Relaxed point defects in GaGeSe (R-3m)

Each is one defect in a periodic cell, named by the atoms that it adds and removes. Nearby atoms may have rearranged, and its site needn't be the most stable one. Unless it was free, the lattice is the bulk crystal's, which may come from another functional.

Ga in place of one Ge atom (Ga17Ge15Se16, charge -3), loosely relaxed in r2SCAN+rVV10:
48
Lattice="1.9326 -10.0422 0 -9.6631 -3.3474 0 0 -4.4632 -11.1631" pbc="T T T"
Ge -5.865 -16.817 -10.754
Ge -7.766 -13.428 -10.766
Ge -0.071 -13.393 -10.787
Ge -0.047 -6.867 -10.788
Ge -1.954 -10.216 -10.731
Ge -5.786 -10.108 -10.743
Ge -3.86 -6.767 -10.74
Ge -3.904 -13.504 -10.538
Ga -0.064 -13.451 -8.365
Ga -0.056 -6.817 -8.363
Ga -7.755 -13.546 -8.347
Ga -5.803 -10.159 -8.317
Ga -2.024 -10.184 -8.324
Ga -7.822 -6.78 -8.31
Ga -3.896 -6.801 -8.308
Ga -4.034 -13.518 -8.141
Se -7.738 -11.295 -7.267
Se -0.056 -11.253 -7.201
Se -5.864 -7.909 -7.232
Se -1.967 -7.927 -7.193
Se -3.891 -4.568 -7.199
Se -0.074 -4.575 -7.246
Se -3.921 -11.248 -7.093
Se -5.957 -14.699 -7.033
Se 0.568 -6.464 -4.445
Se -3.997 -6.594 -4.095
Se -1.903 -3.324 -3.988
Se -7.675 -13.37 -3.917
Se -3.828 -13.27 -3.867
Se -5.639 -9.992 -3.92
Se -1.831 -9.889 -3.888
Se -7.666 -6.604 -3.919
Ga -7.672 -11.054 -2.946
Ga 0.004 -11.127 -2.864
Ga -1.698 -7.153 -2.878
Ga 0.07 -4.58 -2.922
Ga -3.816 -4.462 -2.894
Ga -3.702 -10.999 -2.791
Ga -5.734 -7.754 -2.845
Ga -7.667 -4.425 -2.813
Ge -7.77 -11.184 -0.496
Ge -2.109 -7.968 -0.499
Ga -0.076 -4.627 -0.503
Ge -3.899 -11.219 -0.368
Ge -5.772 -7.903 -0.397
Ge -7.774 -4.561 -0.391
Ge -3.834 -4.545 -0.447
Ge -1.923 -1.145 -0.425

Ga in place of one Se atom (Ga17Ge16Se15, charge -3), loosely relaxed in r2SCAN+rVV10:
48
Lattice="1.9326 -10.0422 0 -9.6631 -3.3474 0 0 -4.4632 -11.1631" pbc="T T T"
Ge -3.874 -13.394 -10.78
Ge -1.94 -10.066 -10.789
Ge -7.76 -13.416 -10.745
Ge -5.827 -10.042 -10.737
Ge -3.868 -6.687 -10.747
Ge -5.833 -16.726 -10.608
Ge -0.006 -13.395 -10.589
Ge -0.015 -6.742 -10.65
Ga -3.904 -13.466 -8.351
Ga -1.928 -10.07 -8.358
Ga -7.738 -13.417 -8.303
Ga -5.799 -10.082 -8.299
Ga -3.878 -6.754 -8.31
Ga -0.029 -6.423 -8.168
Ga 0.292 -13.598 -8.104
Ga -8.074 -6.917 -8.098
Se -5.804 -14.511 -7.25
Se -7.704 -11.215 -7.262
Se -3.845 -11.224 -7.276
Se -0.031 -11.145 -7.258
Se -1.963 -7.897 -7.277
Se -3.925 -4.512 -7.286
Se -5.764 -7.875 -7.249
Ga -0.019 -4.589 -6.517
Se -0.006 -6.64 -4.12
Se -7.733 -13.37 -3.982
Se -3.89 -13.349 -3.986
Se -5.817 -10.021 -3.973
Se -1.927 -10.021 -4.005
Se -3.883 -6.662 -3.983
Se -7.727 -6.637 -3.991
Se -1.962 -3.289 -3.973
Ga -7.778 -11.137 -2.863
Ga -3.867 -11.121 -2.865
Ga -5.807 -7.781 -2.878
Ga -1.884 -7.778 -2.908
Ga -3.885 -4.429 -2.878
Ga -0.002 -4.447 -2.932
Ga -0.003 -11.104 -2.833
Ga -7.734 -4.421 -2.82
Ge -1.895 -7.851 -0.462
Ge -5.831 -7.813 -0.457
Ge -3.89 -4.463 -0.457
Ge -0.011 -4.458 -0.498
Ge -7.758 -11.196 -0.43
Ge -3.912 -11.186 -0.441
Ge -7.786 -4.438 -0.397
Ge -1.913 -1.093 -0.409

Ga in place of one Se atom (Ga17Ge16Se15, charge -2, atomic moments summing to 0.5 μB), relaxed in r2SCAN+rVV10:
48
Lattice="1.9326 -10.0422 0 -9.6631 -3.3474 0 0 -4.4632 -11.1631" pbc="T T T"
Ge -3.874 -13.385 -10.783
Ge -1.945 -10.058 -10.779
Ge -7.756 -13.414 -10.748
Ge -5.824 -10.047 -10.733
Ge -3.871 -6.696 -10.739
Ge -5.799 -16.728 -10.622
Ge -0.032 -13.391 -10.625
Ge -0.014 -6.731 -10.605
Ga -3.902 -13.424 -8.358
Ga -1.95 -10.073 -8.353
Ga -7.732 -13.445 -8.312
Ga -5.804 -10.087 -8.296
Ga -3.865 -6.746 -8.304
Ga 0.081 -13.486 -8.136
Ga -7.853 -6.792 -8.13
Ga -0.01 -6.646 -8.105
Se -5.775 -14.486 -7.228
Se -7.675 -11.268 -7.208
Se -3.853 -11.211 -7.247
Se -0.047 -11.119 -7.231
Se -5.735 -7.876 -7.215
Se -1.98 -7.922 -7.221
Se -3.971 -4.509 -7.247
Ga -0.013 -4.525 -6.992
Se -7.742 -13.374 -3.965
Se -3.9 -13.361 -3.976
Se -5.809 -10.021 -3.979
Se -1.926 -10.032 -3.99
Se -3.893 -6.655 -4.005
Se 0.002 -6.664 -4.031
Se -7.746 -6.636 -3.99
Se -1.947 -3.307 -3.988
Ga -3.865 -11.131 -2.866
Ga -5.814 -7.781 -2.893
Ga -1.933 -7.785 -2.912
Ga -3.883 -4.431 -2.887
Ga -0.003 -4.441 -2.896
Ga -7.737 -11.145 -2.847
Ga 0.002 -11.13 -2.824
Ga -7.746 -4.425 -2.809
Ge -5.83 -7.81 -0.464
Ge -1.918 -7.829 -0.482
Ge -3.891 -4.465 -0.458
Ge -0.014 -4.447 -0.462
Ge -7.751 -11.2 -0.411
Ge -3.895 -11.172 -0.445
Ge -7.785 -4.448 -0.374
Ge -1.915 -1.109 -0.388

Ge in place of one Ga atom (Ga15Ge17Se16, charge -1), relaxed in r2SCAN+rVV10:
48
Lattice="1.9326 -10.0422 0 -9.6631 -3.3474 0 0 -4.4632 -11.1631" pbc="T T T"
Ge -7.78 -13.357 -10.802
Ge -1.885 -10.008 -10.771
Ge -5.808 -16.734 -10.67
Ge -3.869 -13.38 -10.691
Ge 0.003 -13.394 -10.68
Ge -5.79 -10.041 -10.704
Ge -3.868 -6.694 -10.697
Ge -0.007 -6.746 -10.745
Ga -7.751 -13.394 -8.364
Ga -3.873 -13.407 -8.271
Ga -0.001 -13.415 -8.251
Ga -5.792 -10.075 -8.283
Ga -1.928 -10.042 -8.333
Ga -3.868 -6.723 -8.273
Ga -0.008 -6.742 -8.305
Ga -7.734 -6.718 -8.246
Se -5.827 -14.506 -7.206
Se -7.723 -11.196 -7.194
Se -3.845 -11.174 -7.186
Se 0.006 -11.16 -7.205
Se -5.789 -7.851 -7.163
Se -1.935 -7.841 -7.172
Se -3.877 -4.495 -7.16
Se 0.003 -4.512 -7.147
Se 0.006 -7.069 -4.07
Se -7.401 -6.464 -4.057
Se -2.216 -3.142 -4.076
Se -7.713 -13.469 -3.917
Se -3.914 -13.31 -3.916
Se -5.816 -10.005 -3.904
Se -2.013 -10.001 -3.918
Se -3.769 -6.639 -3.924
Ge 0.037 -4.459 -3.362
Ga -7.725 -11.236 -2.85
Ga -5.717 -7.734 -2.856
Ga -3.897 -4.389 -2.853
Ga -3.877 -11.131 -2.812
Ga -0.068 -11.113 -2.84
Ga -1.901 -7.814 -2.813
Ga -7.697 -4.441 -2.8
Ge -0.013 -4.439 -0.682
Ge -7.735 -11.162 -0.418
Ge -3.879 -11.151 -0.387
Ge -5.794 -7.803 -0.429
Ge -1.93 -7.804 -0.395
Ge -7.74 -4.458 -0.384
Ge -3.867 -4.455 -0.424
Ge -1.938 -1.109 -0.41

Ge in place of one Ga atom (Ga15Ge17Se16, charge -3), loosely relaxed in r2SCAN+rVV10:
48
Lattice="1.9326 -10.0422 0 -9.6631 -3.3474 0 0 -4.4632 -11.1631" pbc="T T T"
Ge -7.783 -13.357 -10.801
Ge -3.861 -13.369 -10.758
Ge -5.853 -16.732 -10.729
Ge -0.019 -13.364 -10.716
Ge -5.768 -10.047 -10.729
Ge -3.864 -6.698 -10.731
Ge -1.918 -10.061 -10.613
Ge -0.011 -6.7 -10.637
Ga -7.743 -13.413 -8.37
Ga -3.879 -13.389 -8.328
Ga 0.011 -13.384 -8.287
Ga -5.764 -10.094 -8.317
Ga -7.787 -6.723 -8.295
Ga -3.871 -6.738 -8.312
Ga -1.971 -10.074 -8.212
Ga -0.008 -6.703 -8.219
Se -5.806 -14.523 -7.219
Se -7.682 -11.205 -7.216
Se 0.018 -11.16 -7.155
Se -5.819 -7.851 -7.222
Se -3.875 -4.486 -7.221
Se -3.896 -11.218 -7.101
Se -1.97 -7.822 -7.137
Se -0.017 -4.462 -7.092
Se 0.062 -7.453 -4.435
Se -7.449 -6.529 -4.108
Se -3.81 -6.63 -3.991
Se -2.05 -3.204 -3.974
Se -7.647 -13.521 -3.872
Se -3.908 -13.349 -3.867
Se -5.779 -10.018 -3.903
Se -1.995 -9.986 -3.8
Ga -7.769 -11.204 -2.982
Ge -0.239 -4.786 -2.998
Ga -0.075 -11.08 -2.852
Ga -5.757 -7.726 -2.925
Ga -3.846 -4.432 -2.882
Ga -3.81 -11.146 -2.834
Ga -1.658 -6.837 -2.754
Ga -7.672 -4.57 -2.811
Ge -7.773 -11.137 -0.517
Ge -5.809 -7.805 -0.484
Ge -1.929 -7.779 -0.493
Ge -0.094 -4.41 -0.481
Ge -3.899 -11.165 -0.408
Ge -7.742 -4.484 -0.383
Ge -3.822 -4.479 -0.433
Ge -1.919 -1.099 -0.411

Ge in place of one Ga atom (Ga15Ge17Se16, charge -5), loosely relaxed in r2SCAN+rVV10:
48
Lattice="1.9326 -10.0422 0 -9.6631 -3.3474 0 0 -4.4632 -11.1631" pbc="T T T"
Ge -7.753 -13.353 -10.858
Ge -3.803 -6.773 -10.86
Ge -5.783 -16.781 -10.681
Ge -3.886 -13.394 -10.734
Ge -5.77 -10.053 -10.701
Ge -2.001 -10.009 -10.735
Ge -0.051 -6.706 -10.681
Ge -0.009 -13.451 -10.253
Ga -7.728 -13.259 -8.462
Ga -3.934 -6.806 -8.472
Ga -3.987 -13.453 -8.32
Ga -5.787 -10.112 -8.284
Ga -2.003 -9.929 -8.336
Ga -7.722 -6.785 -8.257
Ga 0 -6.669 -8.274
Ga -0.108 -13.3 -7.658
Se 0.024 -10.708 -7.263
Se -4.165 -4.735 -7.288
Se -5.928 -14.532 -7.244
Se -7.697 -11.169 -7.17
Se -3.849 -11.231 -7.157
Se -5.754 -7.916 -7.2
Se -2 -7.724 -7.202
Se 0.152 -4.555 -7.026
Se -0.63 -12.977 -5.16
Se -7.486 -6.6 -4.031
Se -7.601 -13.409 -3.919
Se -3.783 -13.363 -3.874
Se -3.64 -6.799 -3.936
Se -1.846 -10.062 -3.809
Se -5.812 -10.041 -3.793
Se 0.085 -6.744 -3.776
Ga -3.258 -4.453 -3.091
Ga 0.252 -11.604 -3.005
Ga -5.694 -7.685 -2.923
Ga -7.583 -4.495 -2.861
Ge -0.775 -3.981 -2.941
Ga -3.795 -11.168 -2.844
Ga -7.762 -11.258 -2.719
Ga -1.757 -7.893 -2.711
Ge -3.916 -4.525 -0.665
Ge -5.782 -7.786 -0.511
Ge -0.091 -4.431 -0.529
Ge -1.915 -0.993 -0.459
Ge -3.856 -11.183 -0.416
Ge -7.749 -4.518 -0.412
Ge -7.807 -11.232 -0.258
Ge -1.844 -7.846 -0.254

Ge in place of one Ga atom (Ga15Ge17Se16, charge -2, atomic moments summing to 0.6 μB), loosely relaxed in r2SCAN+rVV10:
48
Lattice="1.9326 -10.0422 0 -9.6631 -3.3474 0 0 -4.4632 -11.1631" pbc="T T T"
Ge -7.743 -13.366 -10.782
Ge -3.825 -13.362 -10.756
Ge -5.814 -16.705 -10.739
Ge 0.01 -13.354 -10.731
Ge -5.76 -10.036 -10.72
Ge -3.853 -6.689 -10.732
Ge 0.008 -6.637 -10.65
Ge -1.908 -10.02 -10.632
Ga -7.724 -13.417 -8.352
Ga -3.851 -13.382 -8.322
Ga 0.028 -13.371 -8.3
Ga -5.746 -10.072 -8.304
Ga -7.749 -6.696 -8.304
Ga -3.864 -6.719 -8.309
Ga -1.942 -10.06 -8.226
Ga -0.004 -6.673 -8.232
Se -5.775 -14.511 -7.207
Se -7.68 -11.191 -7.242
Se 0.031 -11.156 -7.16
Se -5.803 -7.829 -7.208
Se -1.954 -7.811 -7.155
Se -3.845 -4.471 -7.219
Se -3.864 -11.199 -7.119
Se 0.009 -4.431 -7.122
Se 0.133 -7.31 -4.461
Se -3.882 -6.624 -4.003
Se -2.051 -3.21 -3.972
Se -7.665 -13.513 -3.907
Se -3.929 -13.385 -3.916
Se -5.765 -10.033 -3.939
Se -1.993 -9.963 -3.85
Se -7.752 -6.748 -3.882
Ga -7.74 -11.212 -2.984
Ga -3.819 -11.152 -2.858
Ga -0.07 -11.065 -2.863
Ga -5.795 -7.777 -2.895
Ga -1.719 -7.179 -2.864
Ga -3.886 -4.425 -2.885
Ge -0.479 -4.857 -2.827
Ga -7.711 -4.591 -2.823
Ge -7.745 -11.133 -0.525
Ge -5.777 -7.8 -0.459
Ge -1.899 -7.745 -0.473
Ge -3.865 -11.147 -0.432
Ge -7.713 -4.451 -0.398
Ge -3.827 -4.464 -0.442
Ge -0.036 -4.375 -0.404
Ge -1.921 -1.084 -0.428

Ge in place of one Ga atom (Ga15Ge17Se16, charge -4, atomic moments summing to 0.6 μB), loosely relaxed in r2SCAN+rVV10:
48
Lattice="1.9326 -10.0422 0 -9.6631 -3.3474 0 0 -4.4632 -11.1631" pbc="T T T"
Ge -7.7 -13.344 -10.813
Ge -5.708 -10.005 -10.796
Ge -1.936 -10.008 -10.757
Ge -3.787 -6.731 -10.838
Ge -5.779 -16.764 -10.671
Ge -3.859 -13.397 -10.729
Ge -0.022 -6.697 -10.648
Ge 0.016 -13.403 -10.29
Ga -7.703 -13.297 -8.414
Ga -5.754 -10.09 -8.357
Ga -3.921 -6.823 -8.44
Ga -3.958 -13.462 -8.314
Ga -1.965 -9.96 -8.346
Ga -7.734 -6.775 -8.246
Ga 0.004 -6.677 -8.245
Ga -0.104 -13.335 -7.712
Se -4.123 -4.731 -7.265
Se -5.888 -14.54 -7.205
Se -7.655 -11.16 -7.209
Se -3.835 -11.218 -7.198
Se 0.036 -10.78 -7.227
Se -5.766 -7.919 -7.202
Se -1.982 -7.768 -7.19
Se 0.123 -4.545 -7.014
Se -0.631 -12.966 -5.096
Se -3.718 -6.785 -3.961
Se -7.664 -13.402 -3.927
Se -3.867 -13.411 -3.904
Se -7.708 -6.68 -3.889
Se -5.829 -10.058 -3.837
Se -1.881 -10.095 -3.801
Se 0.045 -6.783 -3.827
Ga -3.379 -4.393 -3.211
Ga 0.229 -11.572 -2.916
Ga -3.837 -11.201 -2.851
Ga -5.748 -7.739 -2.917
Ge -0.674 -3.969 -2.908
Ga -7.684 -4.476 -2.843
Ga -7.786 -11.243 -2.745
Ga -1.807 -7.901 -2.747
Ge -3.798 -4.455 -0.694
Ge -5.745 -7.78 -0.504
Ge -0.012 -4.418 -0.501
Ge -3.854 -11.184 -0.421
Ge -7.741 -4.492 -0.403
Ge -1.885 -0.971 -0.409
Ge -7.777 -11.199 -0.284
Ge -1.839 -7.841 -0.288

Ge in place of one Se atom (Ga16Ge17Se15, charge -2), relaxed in r2SCAN+rVV10:
48
Lattice="1.9326 -10.0422 0 -9.6631 -3.3474 0 0 -4.4632 -11.1631" pbc="T T T"
Ge -3.869 -13.39 -10.765
Ge -1.932 -10.053 -10.771
Ge -7.751 -13.408 -10.741
Ge -5.818 -10.044 -10.733
Ge -3.863 -6.692 -10.737
Ge -0.007 -6.726 -10.659
Ge -5.806 -16.728 -10.643
Ge -0.008 -13.393 -10.628
Ga -7.735 -13.421 -8.304
Ga -3.88 -13.446 -8.339
Ga -5.803 -10.078 -8.299
Ga -1.934 -10.066 -8.343
Ga -3.873 -6.75 -8.303
Ga 0.175 -13.532 -8.165
Ga -7.953 -6.836 -8.172
Ga -0.016 -6.525 -8.194
Se -3.851 -11.212 -7.251
Se -3.912 -4.513 -7.25
Se -5.787 -14.512 -7.243
Se -7.707 -11.218 -7.238
Se -0.027 -11.15 -7.241
Se -5.777 -7.859 -7.238
Se -1.947 -7.882 -7.247
Ge -0.011 -4.534 -6.793
Se -7.737 -13.364 -3.975
Se -3.882 -13.351 -3.977
Se -5.808 -10.008 -3.971
Se -1.935 -10.015 -3.989
Se -3.868 -6.658 -3.979
Se 0.003 -6.666 -4.032
Se -7.728 -6.638 -3.98
Se -1.962 -3.29 -3.968
Ga -7.742 -11.137 -2.853
Ga -3.867 -11.123 -2.862
Ga -5.799 -7.771 -2.873
Ga -1.906 -7.782 -2.883
Ga -3.877 -4.428 -2.867
Ga -0.005 -4.437 -2.913
Ga -0.005 -11.11 -2.837
Ga -7.733 -4.421 -2.83
Ge -0.005 -4.451 -0.479
Ge -7.746 -11.188 -0.421
Ge -3.889 -11.173 -0.438
Ge -5.82 -7.811 -0.45
Ge -1.908 -7.832 -0.45
Ge -3.883 -4.464 -0.444
Ge -7.769 -4.444 -0.403
Ge -1.916 -1.1 -0.411

Ge in place of one Se atom (Ga16Ge17Se15, charge -1, atomic moments summing to 0.5 μB), relaxed in r2SCAN+rVV10:
48
Lattice="1.9326 -10.0422 0 -9.6631 -3.3474 0 0 -4.4632 -11.1631" pbc="T T T"
Ge -3.868 -13.383 -10.757
Ge -1.942 -10.052 -10.751
Ge -5.794 -16.73 -10.659
Ge -7.741 -13.406 -10.736
Ge -0.022 -13.392 -10.675
Ge -5.811 -10.046 -10.727
Ge -3.868 -6.699 -10.731
Ge -0.008 -6.707 -10.647
Ga -7.728 -13.438 -8.303
Ga -3.883 -13.415 -8.333
Ga -5.801 -10.086 -8.293
Ga -1.946 -10.081 -8.325
Ga -3.867 -6.738 -8.297
Ga 0.025 -13.448 -8.206
Ga -7.772 -6.749 -8.189
Ga -0.007 -6.701 -8.168
Se -5.772 -14.495 -7.211
Se -7.693 -11.247 -7.195
Se -3.856 -11.203 -7.216
Se -0.029 -11.143 -7.213
Se -5.746 -7.871 -7.198
Se -1.966 -7.902 -7.206
Se -3.937 -4.504 -7.22
Ge -0.005 -4.502 -7.174
Se -7.741 -13.361 -3.971
Se -3.887 -13.358 -3.97
Se -5.808 -10.01 -3.976
Se -1.94 -10.025 -3.975
Se -3.881 -6.657 -3.995
Se 0.003 -6.657 -3.973
Se -7.745 -6.64 -3.971
Se -1.939 -3.308 -3.981
Ga -3.873 -11.13 -2.859
Ga -5.805 -7.777 -2.879
Ga -1.939 -7.784 -2.891
Ga -3.874 -4.433 -2.878
Ga -0.004 -4.424 -2.864
Ga -7.725 -11.137 -2.848
Ga 0.001 -11.124 -2.846
Ga -7.744 -4.417 -2.829
Ge -1.928 -7.816 -0.465
Ge -7.741 -11.184 -0.416
Ge -3.881 -11.162 -0.434
Ge -5.816 -7.808 -0.45
Ge -7.761 -4.451 -0.392
Ge -3.88 -4.465 -0.448
Ge -0.009 -4.45 -0.431
Ge -1.925 -1.114 -0.408

Se in place of one Ga atom (Ga15Ge16Se17, charge -1), relaxed in r2SCAN+rVV10:
48
Lattice="1.9326 -10.0422 0 -9.6631 -3.3474 0 0 -4.4632 -11.1631" pbc="T T T"
Ge -7.728 -13.384 -10.804
Ge -0.023 -6.701 -10.753
Ge -5.812 -16.788 -10.695
Ge -3.903 -13.391 -10.734
Ge -0.016 -13.371 -10.677
Ge -5.811 -10.053 -10.723
Ge -3.881 -6.698 -10.694
Ge -2.005 -10.077 -10.612
Ga -7.754 -13.408 -8.363
Ga -3.914 -13.406 -8.3
Ga -0.021 -13.415 -8.256
Ga -5.804 -10.086 -8.297
Ga -7.761 -6.755 -8.268
Ga -3.883 -6.734 -8.268
Ga -0.031 -6.749 -8.31
Ga -1.994 -10.087 -8.203
Se -5.845 -14.537 -7.22
Se -7.745 -11.206 -7.212
Se 0.002 -11.168 -7.18
Se -5.806 -7.867 -7.176
Se -3.905 -4.488 -7.184
Se -0.031 -4.532 -7.162
Se -3.918 -11.215 -7.115
Se -1.946 -7.84 -7.148
Se -7.475 -6.55 -4.182
Se 0.114 -7.044 -4.047
Se -3.761 -6.615 -3.951
Se -2.175 -3.065 -4.007
Se -7.698 -13.443 -3.927
Se -3.919 -13.318 -3.921
Se -5.783 -10.012 -3.919
Se -2.006 -9.981 -3.911
Ga -5.798 -7.69 -2.963
Ga -7.694 -4.575 -2.913
Ga -3.888 -4.387 -2.862
Ga -7.646 -11.238 -2.842
Ga -3.868 -11.141 -2.826
Ga -0.051 -11.018 -2.825
Ga -1.876 -7.736 -2.842
Se -0.591 -4.775 -2.785
Ge -5.799 -7.786 -0.519
Ge -7.743 -4.494 -0.473
Ge -7.728 -11.185 -0.418
Ge -3.895 -11.173 -0.401
Ge -1.954 -7.806 -0.412
Ge -3.88 -4.46 -0.422
Ge -0.107 -4.508 -0.379
Ge -1.966 -1.085 -0.404

Se in place of one Ga atom (Ga15Ge16Se17, charge -3), relaxed in r2SCAN+rVV10:
48
Lattice="1.9326 -10.0422 0 -9.6631 -3.3474 0 0 -4.4632 -11.1631" pbc="T T T"
Ge -7.714 -13.417 -10.808
Ge -3.882 -13.39 -10.754
Ge -5.827 -16.794 -10.73
Ge -0.013 -13.433 -10.727
Ge -5.805 -10.062 -10.739
Ge -3.868 -6.728 -10.737
Ge -2.04 -10.086 -10.565
Ge -0.046 -6.656 -10.556
Ga -7.714 -13.407 -8.39
Ga -3.922 -13.403 -8.321
Ga -0.011 -13.438 -8.295
Ga -5.795 -10.102 -8.313
Ga -7.787 -6.758 -8.296
Ga -3.877 -6.761 -8.326
Ga -2.039 -10.089 -8.178
Ga -0.048 -6.668 -8.157
Se 0.004 -11.154 -7.263
Se -5.829 -14.548 -7.211
Se -7.727 -11.214 -7.2
Se -5.81 -7.868 -7.214
Se -3.922 -4.523 -7.249
Se -3.941 -11.236 -7.069
Se -1.987 -7.844 -7.105
Se -0.027 -4.447 -7.056
Se -2.553 -2.962 -4.618
Se 0.067 -6.941 -4.105
Se -7.481 -6.606 -4.132
Se -7.694 -13.511 -3.927
Se -5.802 -10.03 -3.885
Se -3.703 -6.652 -3.919
Se -3.91 -13.385 -3.791
Se -1.972 -9.999 -3.807
Ga -5.756 -7.694 -2.96
Ga 0.078 -11.435 -2.939
Ga -7.786 -11.23 -2.93
Ga -1.786 -7.771 -2.868
Ga -7.699 -4.589 -2.885
Ga -3.394 -4.405 -2.886
Ga -3.866 -11.175 -2.847
Se -0.765 -4.025 -2.355
Ge -7.752 -11.206 -0.483
Ge -5.797 -7.8 -0.524
Ge -3.875 -4.483 -0.481
Ge -1.94 -1.156 -0.483
Ge -3.892 -11.182 -0.414
Ge -1.926 -7.793 -0.423
Ge -7.785 -4.536 -0.431
Ge -0.11 -4.452 -0.157

Se in place of one Ga atom (Ga15Ge16Se17, charge -2, atomic moments summing to 0.6 μB), relaxed in r2SCAN+rVV10:
48
Lattice="1.9326 -10.0422 0 -9.6631 -3.3474 0 0 -4.4632 -11.1631" pbc="T T T"
Ge -3.882 -13.382 -10.753
Ge -5.832 -16.777 -10.738
Ge -7.684 -13.416 -10.726
Ge -0.008 -13.411 -10.731
Ge -5.783 -10.048 -10.739
Ge -3.866 -6.709 -10.727
Ge -0.026 -6.678 -10.671
Ge -2.028 -10.094 -10.526
Ga -7.715 -13.433 -8.312
Ga -3.913 -13.405 -8.311
Ga -0.011 -13.432 -8.297
Ga -5.79 -10.095 -8.312
Ga -7.774 -6.75 -8.301
Ga -3.877 -6.739 -8.307
Ga -0.046 -6.712 -8.248
Ga -2.041 -10.106 -8.137
Se -5.808 -14.56 -7.183
Se -7.732 -11.2 -7.215
Se -0.002 -11.187 -7.197
Se -5.808 -7.861 -7.216
Se -3.9 -4.498 -7.218
Se -3.955 -11.242 -7.058
Se -1.977 -7.836 -7.122
Se -0.024 -4.49 -7.129
Se -2.274 -3.059 -4.287
Se 0.073 -7.059 -4.248
Se -7.496 -6.561 -4.169
Se -7.701 -13.452 -3.919
Se -3.918 -13.331 -3.871
Se -5.803 -10.002 -3.912
Se -2.023 -9.931 -3.856
Se -3.78 -6.621 -3.943
Ga -5.815 -7.686 -2.952
Ga -7.759 -11.183 -2.925
Ga -0.07 -11.15 -2.941
Ga -1.81 -7.612 -2.858
Ga -7.707 -4.577 -2.9
Ga -3.758 -4.367 -2.916
Ga -3.877 -11.129 -2.835
Se -0.533 -4.716 -2.429
Ge -7.752 -11.17 -0.478
Ge -5.803 -7.793 -0.51
Ge -7.747 -4.51 -0.454
Ge -3.841 -4.47 -0.461
Ge -1.947 -1.132 -0.485
Ge -3.891 -11.172 -0.41
Ge -1.931 -7.783 -0.425
Ge -0.079 -4.517 -0.148

Se in place of one Ge atom (Ga16Ge15Se17, charge -2), loosely relaxed in r2SCAN+rVV10:
48
Lattice="1.9326 -10.0422 0 -9.6631 -3.3474 0 0 -4.4632 -11.1631" pbc="T T T"
Ge -5.878 -16.743 -10.698
Ge 0.021 -13.422 -10.703
Ge -3.914 -13.326 -10.72
Ge -5.759 -10.062 -10.703
Ge -0.05 -6.951 -10.705
Ge -3.865 -6.711 -10.736
Ge -8.143 -13.176 -10.624
Ge -1.691 -9.867 -10.64
Ga -7.501 -13.514 -8.298
Ga -3.855 -13.437 -8.271
Ga 0.047 -13.414 -8.261
Ga -5.762 -10.136 -8.266
Ga -3.808 -6.759 -8.309
Ga -1.882 -10.115 -8.21
Ga 0.064 -6.844 -8.235
Ga -7.678 -6.725 -8.246
Se -5.73 -7.884 -7.203
Se -3.824 -4.526 -7.215
Se -3.864 -11.255 -7.105
Se -7.641 -11.229 -7.099
Se 0.079 -11.224 -7.139
Se -1.921 -7.862 -7.119
Se 0.059 -4.517 -7.138
Se -5.631 -14.623 -7.025
Se -2.23 -3.147 -4.303
Se -0.006 -6.873 -4.168
Se -7.493 -6.529 -4.193
Se -7.727 -13.361 -3.892
Se -3.916 -13.344 -3.865
Se -5.809 -10 -3.9
Se -1.972 -9.967 -3.864
Se -3.86 -6.666 -3.88
Ga -0.021 -4.366 -3.783
Ga -0.013 -11.178 -2.866
Ga -7.759 -11.093 -2.788
Ga -3.879 -11.122 -2.787
Ga -5.84 -7.765 -2.775
Ga -1.894 -7.719 -2.785
Ga -7.752 -4.484 -2.799
Ga -3.819 -4.398 -2.843
Se -0.296 -4.265 -1.451
Ge -3.893 -11.148 -0.366
Ge -3.776 -4.501 -0.394
Ge -1.896 -1.163 -0.42
Ge -7.781 -11.002 -0.333
Ge -5.979 -7.859 -0.334
Ge -1.885 -7.692 -0.328
Ge -7.789 -4.558 -0.344

Se in place of one Ge atom (Ga16Ge15Se17, charge -4), loosely relaxed in r2SCAN+rVV10:
48
Lattice="1.9326 -10.0422 0 -9.6631 -3.3474 0 0 -4.4632 -11.1631" pbc="T T T"
Ge -5.908 -16.763 -10.687
Ge 0.051 -13.494 -10.713
Ge -3.933 -13.375 -10.734
Ge -8.234 -13.113 -10.733
Ge -5.77 -10.049 -10.729
Ge -1.596 -9.969 -10.672
Ge 0.027 -7.258 -10.711
Ge -3.808 -6.733 -10.721
Ga -7.592 -13.386 -8.368
Ga -3.867 -13.384 -8.29
Ga 0.041 -13.351 -8.256
Ga -5.781 -10.101 -8.296
Ga -3.801 -6.738 -8.301
Ga 0.036 -6.617 -8.308
Ga -1.892 -10.009 -8.242
Ga -7.733 -6.671 -8.228
Se -5.763 -7.838 -7.217
Se -3.848 -4.484 -7.223
Se -5.693 -14.526 -7.079
Se -7.648 -11.165 -7.113
Se -3.846 -11.185 -7.132
Se 0.046 -11.146 -7.148
Se -1.937 -7.798 -7.086
Se 0.022 -4.363 -6.957
Se 0.06 -7.094 -4.264
Se -2.367 -3.035 -4.313
Se -7.379 -6.478 -4.138
Ga -0.029 -4.395 -4.042
Se -7.695 -13.438 -3.864
Se -5.796 -10.009 -3.854
Se -3.9 -13.353 -3.78
Se -1.996 -9.934 -3.764
Se -3.788 -6.653 -3.841
Ga -7.765 -11.159 -2.794
Ga -0.039 -11.174 -2.818
Ga -5.777 -7.749 -2.761
Ga -3.713 -4.39 -2.773
Ga -3.862 -11.133 -2.737
Ga -1.773 -7.597 -2.73
Ga -7.72 -4.495 -2.723
Se -0.517 -4.667 -1.717
Ge -1.768 -1.267 -0.373
Ge -3.892 -11.209 -0.314
Ge -7.797 -10.989 -0.342
Ge -5.992 -7.864 -0.332
Ge -1.897 -7.791 -0.298
Ge -7.858 -4.581 -0.288
Ge -3.725 -4.551 -0.329
